Relaxed structures from a DFT study of Bi on As's site at the Ga core of the 90° Shockley partial in GaAs (F-43m)

They can include metastable forms and reference structures, such as a clean host or a free molecule. Learned potentials proposed many of the starting structures, and made any amorphous part.

The defect in the dipole's cell (As287BiGa288, charge -2), relaxed in r2SCAN:
576
Lattice="19.6274 -19.6999 0.0151 21.968 19.6999 -0.0305 0 0 16.0337" pbc="T T T"
As 20.442 -16.826 0.04
Ga 22.727 -15.996 0.03
As 15.681 -13.537 0.027
As 22.628 -13.537 0.018
Ga 17.999 -12.714 0.025
As 10.98 -10.261 0.029
As 17.967 -10.252 0.016
Ga 20.286 -9.435 0.009
As 20.319 -6.975 0.005
Ga 29.508 -6.191 -0.002
Ga 8.594 -6.122 0.029
Ga 15.698 -6.141 0.003
As 36.227 -3.783 -0.007
As 8.502 -3.663 0.031
As 15.82 -3.681 0.002
Ga 3.814 -2.869 0.037
Ga 18.183 -2.866 -0.003
As 38.246 -0.435 0.001
As 35.452 2.819 0.023
Ga 30.606 3.6 0.045
Ga 37.76 3.702 0.015
As 30.606 6.092 0.015
As 16.721 6.205 -0.008
As 23.587 6.163 -0.008
Ga 32.942 6.948 0.005
Ga 19.014 7.008 -0.009
Ga 25.92 6.971 -0.004
As 25.949 9.433 0
As 19.024 9.452 -0.001
Ga 14.432 10.219 0.008
Ga 21.324 10.268 -0.003
Ga 28.275 10.254 0.01
As 14.404 12.653 0.04
As 21.283 12.719 0.003
As 28.245 12.721 0.001
Ga 16.688 13.48 -0.009
Ga 23.585 13.54 0.001
As 23.48 15.994 0.006
Ga 18.851 16.801 0.001
As 3.493 -0.416 0.123
Ga 1.163 0.418 0.084
Ga 7.916 0.407 0.077
Ga 31.882 -3.012 0.154
Ga 13.938 0.645 0.216
As 32.445 -0.624 0.626
Ga 11.652 0.689 1.085
As 34.692 -0.606 1.785
Ga 12.18 -6.088 1.935
As 12.227 -3.616 1.864
As 28.758 -0.468 1.891
Ga 24.324 0.424 1.923
As 10.986 2.964 1.855
Ga 8.704 7.02 1.942
As 16.985 -16.822 2.042
Ga 19.286 -15.991 2.041
As 19.17 -13.536 2.027
As 26.045 -13.496 1.989
Ga 14.469 -12.756 2.03
Ga 21.474 -12.717 2.019
As 14.464 -10.271 2.019
As 21.437 -10.261 2.011
As 28.304 -10.251 1.982
Ga 30.615 -9.501 1.989
Ga 9.815 -9.404 2.035
Ga 16.795 -9.437 2.021
Ga 23.737 -9.43 2.005
As 30.603 -7.079 1.99
As 16.833 -6.967 2.022
As 23.764 -6.979 1.998
As 9.823 -6.916 2.026
Ga 19.169 -6.152 2.01
Ga 26.07 -6.168 1.988
As 5.026 -3.676 2.047
As 19.297 -3.691 2.011
As 26.16 -3.714 1.977
Ga 35.102 -3.021 2.011
Ga 21.635 -2.856 1.99
Ga 28.468 -2.925 1.978
Ga 14.666 -2.803 1.987
As 15.227 -0.386 2.03
As 21.968 -0.409 1.978
Ga 17.515 0.419 2.004
Ga 39.274 0.422 2.024
As 4.244 2.867 2.018
As 17.727 2.88 1.995
As 24.642 2.87 1.976
Ga 34.154 3.557 2.015
Ga 20.03 3.707 1.996
Ga 27.021 3.655 1.982
Ga 6.488 3.766 1.962
Ga 13.234 3.834 1.953
As 27.092 6.128 1.993
As 34.1 6.064 2.004
As 20.132 6.164 1.998
As 13.28 6.25 1.99
Ga 29.441 6.933 2.026
Ga 15.584 7 1.999
Ga 22.443 6.987 1.999
As 15.583 9.431 2.01
As 22.473 9.445 2.004
As 29.46 9.42 2.012
Ga 17.871 10.257 2.006
Ga 24.789 10.266 2.005
As 17.825 12.702 2.013
As 24.76 12.727 2.008
Ga 20.112 13.529 2.007
Ga 27.078 13.56 2.012
As 20 15.979 2.009
Ga 22.28 16.815 2.005
As 21.968 19.272 2.02
Ga 32.891 -6.302 2.087
Ga 7.345 -2.799 2.08
Ga 4.688 0.42 2.105
As 31.704 2.76 2.1
As 32.854 -3.88 2.18
As 7.077 -0.337 2.245
Ga 31.027 0.368 2.33
Bi 11.683 -0.356 3.597
Ga 11.105 -2.934 3.946
Ga 27.661 0.38 3.892
Ga 9.862 3.792 3.91
As 9.849 6.227 3.931
As 20.441 -16.829 4.044
Ga 22.732 -16.002 4.039
As 15.672 -13.553 4.031
As 22.617 -13.549 4.023
Ga 17.992 -12.726 4.027
Ga 24.906 -12.722 4.011
As 10.98 -10.272 4.035
As 17.965 -10.264 4.02
As 24.86 -10.276 4.006
Ga 27.155 -9.474 3.991
Ga 13.303 -9.399 4.016
Ga 20.283 -9.444 4.013
As 20.319 -6.986 4.008
As 27.15 -7.043 3.992
As 13.317 -6.911 3.993
Ga 29.461 -6.329 3.992
Ga 22.632 -6.153 3.999
Ga 8.646 -6.061 4.043
Ga 15.67 -6.112 4.023
As 29.45 -3.919 3.967
As 22.749 -3.699 3.99
As 15.772 -3.642 4.028
Ga 3.78 -2.881 4.038
Ga 25.064 -2.875 3.977
Ga 18.156 -2.843 4.012
As 3.445 -0.425 4.04
As 25.348 -0.424 3.959
As 38.069 -0.433 3.961
Ga 1.119 0.413 4.034
Ga 20.868 0.422 4.012
Ga 35.674 0.394 3.978
As 28.154 2.814 4.008
As 35.409 2.847 4.013
As 14.316 2.914 3.954
As 21.159 2.873 3.996
As 7.569 3.01 3.99
Ga 16.606 3.716 3.996
Ga 23.495 3.696 3.988
Ga 37.744 3.685 4.004
As 16.694 6.164 4.005
As 23.598 6.158 3.997
Ga 32.942 6.932 4.017
Ga 12.139 7.02 3.993
Ga 18.991 6.983 4.003
Ga 25.931 6.972 3.997
As 12.128 9.444 3.997
As 19.01 9.433 4.01
As 25.964 9.44 4.004
Ga 14.438 10.202 4.023
Ga 21.31 10.258 4.008
Ga 28.293 10.272 4.013
As 21.266 12.711 4.013
As 28.286 12.75 4.01
Ga 16.675 13.506 4.024
Ga 23.568 13.531 4.009
As 23.452 15.985 4.011
Ga 18.831 16.816 4.006
As 36.206 -3.747 4.056
As 8.644 -3.573 4.055
As 18.518 -0.4 4.062
Ga 14.179 0.455 4.053
Ga 30.574 3.608 4.098
As 30.594 6.094 4.055
As 14.415 12.624 4.058
Ga 31.671 -3.049 4.171
Ga 8.041 0.634 4.371
As 31.145 -0.645 4.591
Ga 10.215 0.687 5.516
As 28.873 -0.639 5.744
As 10.936 2.984 5.931
As 16.95 -16.832 6.046
Ga 19.26 -16.007 6.042
As 19.154 -13.548 6.035
As 26.042 -13.505 6.029
Ga 14.503 -12.717 6.037
Ga 21.461 -12.73 6.028
As 21.423 -10.273 6.02
As 28.303 -10.265 5.992
As 14.482 -10.247 6.018
Ga 30.605 -9.482 6.015
Ga 9.818 -9.415 6.044
Ga 16.81 -9.429 6.023
Ga 23.723 -9.446 6.007
As 30.59 -7.06 6.019
As 16.847 -6.967 6.012
As 23.743 -6.997 6.005
As 9.824 -6.926 6.045
Ga 19.18 -6.153 6.011
Ga 26.048 -6.203 5.998
Ga 12.177 -6.089 6.036
As 26.109 -3.758 5.987
As 4.985 -3.717 6.034
As 19.31 -3.697 6.002
As 12.224 -3.611 6.032
Ga 28.411 -3.036 5.956
Ga 21.647 -2.864 6
Ga 35.033 -2.9 6.046
Ga 7.287 -2.839 6.044
Ga 14.635 -2.778 6.05
As 21.984 -0.417 6.005
As 34.716 -0.448 6.023
Ga 24.307 0.429 5.986
Ga 39.211 0.406 5.998
As 4.237 2.869 6.031
As 17.706 2.871 6.006
As 24.628 2.875 5.999
Ga 13.245 3.727 5.974
Ga 20.023 3.692 5.999
Ga 26.991 3.682 5.992
Ga 6.499 3.757 6.029
As 27.082 6.146 6.009
As 34.152 6.139 6.023
As 13.26 6.175 5.986
As 20.127 6.152 6.005
Ga 8.708 6.999 5.955
Ga 15.558 6.975 6.011
Ga 22.44 6.974 6.002
Ga 29.428 6.956 6.044
As 15.572 9.414 6.03
As 22.467 9.431 6.008
As 29.456 9.434 6.025
Ga 17.862 10.249 6.014
Ga 24.783 10.247 6.009
As 17.819 12.696 6.025
As 24.743 12.705 6.01
Ga 20.103 13.539 6.014
Ga 27.057 13.529 6.01
As 19.991 15.993 6.016
Ga 22.273 16.825 6.012
As 21.955 19.282 6.001
Ga 32.886 -6.28 6.065
As 32.833 -3.864 6.121
As 6.721 -0.43 6.137
Ga 4.453 0.402 6.084
Ga 17.353 0.422 6.079
As 31.889 2.836 6.1
Ga 34.228 3.67 6.055
As 14.971 -0.327 6.208
Ga 32.39 0.426 6.352
As 10.161 -0.401 7.731
Ga 10.808 -2.795 7.926
As 25.5 -0.426 7.928
Ga 27.905 0.392 7.872
Ga 9.868 3.809 7.949
As 20.426 -16.832 8.048
Ga 22.714 -16.004 8.04
As 15.675 -13.547 8.045
As 22.616 -13.548 8.031
Ga 17.991 -12.72 8.042
Ga 24.895 -12.686 8.019
As 17.964 -10.256 8.032
As 24.86 -10.248 8.014
Ga 27.162 -9.457 7.996
Ga 13.316 -9.439 8.032
Ga 20.282 -9.438 8.025
As 13.359 -6.969 8.011
As 20.316 -6.978 8.02
As 27.165 -7.022 8.003
Ga 22.633 -6.153 8.013
Ga 29.463 -6.245 8.018
Ga 8.591 -6.131 8.047
Ga 15.7 -6.143 8.022
As 29.479 -3.821 7.995
As 15.824 -3.684 8.009
As 22.757 -3.694 8.007
As 36.183 -3.735 8.045
Ga 3.798 -2.874 8.05
Ga 18.188 -2.869 8.013
Ga 25.079 -2.865 7.997
As 18.555 -0.426 8.019
As 38.159 -0.431 8.028
Ga 20.871 0.422 7.999
As 28.194 2.84 7.97
As 35.429 2.806 8.043
As 7.635 2.88 8.009
As 21.151 2.872 8.006
As 14.368 3.007 8.008
Ga 23.485 3.702 8.003
Ga 37.732 3.687 8.032
Ga 16.65 3.759 8.01
As 30.606 6.092 8.042
As 9.835 6.234 7.97
As 16.713 6.194 8.015
As 23.588 6.158 8.01
Ga 32.946 6.936 8.036
Ga 12.14 6.996 7.988
Ga 19.006 7.001 8.009
Ga 25.921 6.966 8.016
As 12.132 9.423 7.994
As 19.019 9.447 8.016
As 25.948 9.429 8.018
Ga 14.427 10.23 8.031
Ga 28.275 10.249 8.031
Ga 21.318 10.267 8.012
As 21.273 12.719 8.014
As 28.242 12.714 8.022
Ga 16.66 13.524 8.021
Ga 23.575 13.539 8.015
As 23.465 15.992 8.013
Ga 18.817 16.816 8.019
As 10.982 -10.27 8.053
As 8.496 -3.673 8.056
Ga 31.743 -3 8.121
As 3.435 -0.423 8.119
Ga 35.798 0.328 8.102
Ga 1.101 0.408 8.063
Ga 7.87 0.392 8.117
Ga 30.602 3.601 8.08
As 14.39 12.662 8.066
Ga 13.884 0.626 8.274
As 32.223 -0.686 8.443
Ga 11.649 0.619 9.339
As 12.241 -3.575 9.878
Ga 24.341 0.418 9.944
As 10.975 2.944 9.918
As 19.167 -13.54 10.042
As 26.043 -13.502 10.007
Ga 21.469 -12.721 10.034
As 14.469 -10.278 10.042
As 21.433 -10.264 10.027
As 28.302 -10.243 10.002
Ga 30.616 -9.489 10.009
Ga 16.798 -9.439 10.039
Ga 23.733 -9.435 10.022
As 30.606 -7.069 10.008
As 16.838 -6.968 10.039
As 23.757 -6.984 10.017
As 9.828 -6.904 10.046
Ga 19.174 -6.155 10.028
Ga 26.061 -6.175 10.006
Ga 12.178 -6.059 9.97
As 19.303 -3.694 10.029
As 26.151 -3.723 10.005
Ga 21.642 -2.858 10.011
Ga 28.457 -2.933 10
Ga 14.683 -2.807 9.995
As 28.754 -0.482 9.956
As 21.983 -0.411 9.998
Ga 17.503 0.415 10.037
Ga 39.283 0.41 10.024
As 4.234 2.871 10.03
As 17.723 2.873 10.013
As 24.649 2.867 9.995
Ga 20.027 3.703 10.012
Ga 27.027 3.655 10.002
Ga 6.487 3.757 9.982
Ga 13.218 3.832 9.983
As 34.107 6.048 10.034
As 27.096 6.13 10.012
As 13.273 6.249 10.012
As 20.13 6.159 10.013
Ga 8.696 7.031 9.968
Ga 15.576 6.999 10.018
Ga 22.441 6.987 10.014
As 15.578 9.433 10.03
As 22.472 9.445 10.017
As 29.465 9.423 10.035
Ga 17.866 10.261 10.019
Ga 24.787 10.268 10.02
As 17.821 12.705 10.02
As 24.757 12.728 10.021
Ga 20.107 13.532 10.019
Ga 27.074 13.563 10.028
As 19.996 15.979 10.014
Ga 22.274 16.813 10.014
As 21.971 19.269 10.025
As 16.975 -16.831 10.056
Ga 19.272 -15.996 10.052
Ga 14.47 -12.763 10.054
Ga 9.819 -9.399 10.057
Ga 32.882 -6.229 10.098
As 32.852 -3.807 10.145
As 5.018 -3.677 10.06
Ga 7.335 -2.798 10.101
Ga 35.088 -2.835 10.058
As 15.211 -0.395 10.064
As 34.637 -0.448 10.088
Ga 4.624 0.42 10.106
As 31.729 2.73 10.11
Ga 34.18 3.531 10.061
Ga 29.447 6.931 10.053
As 6.995 -0.347 10.249
Ga 31.066 0.324 10.287
As 11.775 -0.362 11.651
Ga 11.194 -2.751 11.938
Ga 27.653 0.386 11.923
Ga 35.947 0.378 11.926
Ga 9.859 3.811 11.944
As 15.692 -13.546 12.05
As 22.616 -13.545 12.04
Ga 18.004 -12.717 12.045
Ga 24.905 -12.719 12.027
As 17.974 -10.257 12.038
As 24.862 -10.272 12.023
Ga 27.154 -9.46 12.007
Ga 13.304 -9.397 12.032
Ga 20.289 -9.44 12.032
As 20.324 -6.983 12.028
As 27.155 -7.032 12.011
As 13.323 -6.906 12.008
Ga 29.465 -6.313 12.007
Ga 22.635 -6.152 12.02
Ga 15.678 -6.112 12.04
As 29.47 -3.904 11.989
As 22.753 -3.699 12.015
As 36.232 -3.74 12.031
As 15.777 -3.644 12.044
Ga 25.069 -2.877 12.007
Ga 18.159 -2.848 12.029
As 25.348 -0.427 11.99
Ga 1.125 0.415 12.044
Ga 20.875 0.423 12.025
As 28.161 2.815 12.027
As 14.293 2.878 11.969
As 21.164 2.875 12.01
As 7.572 3.009 12.011
Ga 16.589 3.692 12.011
Ga 23.499 3.701 12.001
Ga 37.756 3.696 12.028
As 16.685 6.147 12.018
As 9.847 6.243 11.956
As 23.602 6.164 12.011
Ga 32.947 6.932 12.032
Ga 12.137 7.032 12.013
Ga 18.984 6.972 12.016
Ga 25.935 6.984 12.011
As 19.008 9.424 12.017
As 12.13 9.456 12.015
As 25.972 9.455 12.018
Ga 14.436 10.227 12.036
Ga 21.308 10.255 12.021
Ga 28.305 10.297 12.029
As 21.267 12.708 12.022
As 28.306 12.783 12.025
Ga 16.684 13.52 12.03
Ga 23.568 13.531 12.023
As 23.452 15.984 12.021
Ga 18.865 16.816 12.03
As 20.435 -16.828 12.057
Ga 22.724 -15.998 12.053
As 10.982 -10.27 12.054
Ga 8.673 -6.003 12.055
As 8.7 -3.492 12.063
Ga 3.778 -2.88 12.053
As 3.439 -0.425 12.063
As 18.529 -0.405 12.076
As 38.272 -0.43 12.064
Ga 14.071 0.405 12.055
As 35.457 2.828 12.057
Ga 30.598 3.571 12.107
As 30.607 6.072 12.077
As 14.416 12.654 12.059
Ga 31.7 -3.033 12.163
Ga 8.054 0.617 12.301
As 31.233 -0.632 12.643
Ga 10.296 0.602 13.3
As 28.915 -0.604 13.758
As 10.943 2.922 13.92
As 26.044 -13.498 14.044
Ga 14.512 -12.715 14.046
Ga 21.471 -12.721 14.048
As 21.433 -10.264 14.039
As 14.488 -10.247 14.029
As 28.307 -10.241 14.008
Ga 30.612 -9.464 14.034
Ga 16.814 -9.426 14.039
Ga 23.732 -9.435 14.025
As 16.85 -6.965 14.03
As 23.756 -6.987 14.025
As 30.607 -7.038 14.034
Ga 19.182 -6.153 14.029
Ga 26.062 -6.188 14.017
Ga 12.176 -6.059 14.031
As 5 -3.699 14.048
As 19.308 -3.697 14.022
As 26.141 -3.744 14.013
As 12.232 -3.568 14.029
Ga 28.445 -2.995 13.97
Ga 21.644 -2.863 14.019
Ga 35.1 -2.915 14.028
Ga 7.305 -2.805 14.047
As 34.885 -0.454 13.952
As 21.98 -0.417 14.02
Ga 24.294 0.436 13.999
Ga 39.363 0.426 14.047
As 4.233 2.877 14.045
As 17.71 2.872 14.017
As 24.629 2.881 14.013
Ga 13.234 3.723 13.979
Ga 20.026 3.695 14.01
Ga 26.993 3.693 14.001
Ga 6.495 3.76 14.042
As 34.159 6.146 14.041
As 13.259 6.172 13.998
As 20.128 6.155 14.018
As 27.083 6.156 14.022
Ga 8.704 7.024 13.969
Ga 15.557 6.974 14.021
Ga 22.442 6.979 14.015
As 15.573 9.415 14.035
As 22.47 9.437 14.023
As 29.46 9.441 14.038
Ga 17.867 10.238 14.023
Ga 24.786 10.256 14.023
As 17.835 12.681 14.022
As 24.751 12.715 14.025
Ga 20.118 13.528 14.032
Ga 27.066 13.547 14.023
As 20.017 15.978 14.034
Ga 22.296 16.82 14.037
As 16.977 -16.826 14.071
Ga 19.277 -15.996 14.066
As 19.168 -13.538 14.054
Ga 9.819 -9.399 14.054
As 9.828 -6.904 14.056
Ga 32.905 -6.261 14.079
As 32.878 -3.834 14.126
Ga 14.644 -2.782 14.072
As 6.756 -0.392 14.129
Ga 4.474 0.413 14.095
Ga 17.35 0.424 14.073
As 31.932 2.803 14.13
Ga 34.262 3.68 14.055
Ga 29.433 6.958 14.05
As 22.058 19.284 14.06
As 14.966 -0.332 14.19
Ga 32.626 0.415 14.355
As 10.176 -0.409 15.578
Ga 10.817 -2.788 15.942
As 25.481 -0.418 15.94
Ga 27.878 0.406 15.856
Ga 9.869 3.808 15.923
Ga 24.905 -12.67 16.035
As 24.877 -10.228 16.031
Ga 13.316 -9.436 16.034
Ga 27.182 -9.427 16.015
As 13.358 -6.967 16.004
As 27.201 -6.982 16.021
Ga 22.636 -6.15 16.03
As 22.758 -3.692 16.024
As 29.565 -3.738 16.015
Ga 25.079 -2.859 16.006
As 18.552 -0.423 16.018
Ga 20.865 0.426 16.007
Ga 35.936 0.373 15.955
As 28.192 2.847 15.98
As 7.635 2.889 16.023
As 21.15 2.877 16.021
As 14.39 3.027 16.008
Ga 23.484 3.707 16.016
Ga 16.668 3.774 16.021
As 9.838 6.234 15.965
Ga 12.142 6.994 15.999
As 12.135 9.422 16.007
